Relaxed surfaces of RuTiO4 (Cmmm)

Miller indices refer to the conventional cell with roughly a = 6.4 Å, b = 6.4 Å, c = 3.0 Å. A slab's termination, or an adsorbate's site, needn't be the most stable one. Unless it was free, the lattice is the bulk crystal's, which may come from another functional.

A (100) slab (32 O, 8 Ru and 8 Ti atoms), relaxed in r2SCAN:
48
Lattice="6.1019 0 0 0 6.4268 0 0 0 26.9155" pbc="T T F"
O 1.525 0 7.32
O 4.576 0 7.32
Ru 0 0 8.451
Ru 3.051 0 8.451
O 0 2.008 8.48
O 3.051 2.008 8.48
O 0 4.419 8.48
O 3.051 4.419 8.48
Ti 1.525 3.213 8.812
Ti 4.576 3.213 8.812
O 1.525 0 9.786
O 4.576 0 9.786
O 1.525 3.213 10.585
O 4.576 3.213 10.585
Ti 1.525 0 11.729
Ti 4.576 0 11.729
O 0 1.247 11.817
O 3.051 1.247 11.817
O 0 5.18 11.817
O 3.051 5.18 11.817
Ru 0 3.213 11.952
Ru 3.051 3.213 11.952
O 1.525 3.213 13.172
O 4.576 3.213 13.172
O 1.525 0 13.743
O 4.576 0 13.743
Ru 0 0 14.964
Ru 3.051 0 14.964
O 0 1.966 15.099
O 3.051 1.966 15.099
O 0 4.461 15.099
O 3.051 4.461 15.099
Ti 1.525 3.213 15.186
Ti 4.576 3.213 15.186
O 1.525 0 16.331
O 4.576 0 16.331
O 1.525 3.213 17.13
O 4.576 3.213 17.13
Ti 1.525 0 18.103
Ti 4.576 0 18.103
O 0 1.205 18.435
O 3.051 1.205 18.435
O 0 5.222 18.435
O 3.051 5.222 18.435
Ru 0 3.213 18.465
Ru 3.051 3.213 18.465
O 1.525 3.213 19.596
O 4.576 3.213 19.596

A (310) slab (40 O, 10 Ru and 10 Ti atoms), relaxed in r2SCAN with the first 24 atoms held:
60
Lattice="6.1019 0 0 0 10.1665 0 0 0 25.4797" pbc="T T F"
O 0 2.208 11.215
O 3.051 2.208 11.215
O 1.525 7.743 11.432
O 4.576 7.743 11.432
Ti 1.525 1.025 11.611
Ti 4.576 1.025 11.611
O 1.525 4.474 11.79
O 4.576 4.474 11.79
O 0 10.009 12.007
O 3.051 10.009 12.007
Ru 0 8.145 12.631
Ru 3.051 8.145 12.631
O 0 6.28 13.256
O 3.051 6.28 13.256
O 1.525 1.649 13.473
O 4.576 1.649 13.473
Ti 1.525 5.098 13.652
Ti 4.576 5.098 13.652
O 1.525 8.546 13.831
O 4.576 8.546 13.831
O 0 3.915 14.048
O 3.051 3.915 14.048
Ru 0 2.051 14.672
Ru 3.051 2.051 14.672
O 1.525 0.003 7.41
O 4.576 0.003 7.41
Ru 0 10.139 8.503
Ru 3.051 10.139 8.503
O 0 8.224 9.006
O 3.051 8.224 9.006
O 1.525 3.688 9.453
O 4.576 3.688 9.453
Ti 1.525 7.17 9.736
Ti 4.576 7.17 9.736
O 1.525 0.363 9.777
O 4.576 0.363 9.777
O 0 5.956 9.844
O 3.051 5.956 9.844
Ru 0 4.042 10.539
Ru 3.051 4.042 10.539
O 0 0.225 15.398
O 3.051 0.225 15.398
O 1.525 5.752 15.543
O 4.576 5.752 15.543
Ti 1.525 9.108 15.531
Ti 4.576 9.108 15.531
O 1.525 2.444 15.912
O 4.576 2.444 15.912
O 0 8.104 16.168
O 3.051 8.104 16.168
Ru 0 6.14 16.817
Ru 3.051 6.14 16.817
O 0 4.339 17.461
O 3.051 4.339 17.461
Ti 1.526 2.963 17.677
Ti 4.576 2.963 17.677
O 1.525 6.588 17.856
O 4.576 6.588 17.856
O 0 2.107 18.302
O 3.051 2.107 18.302
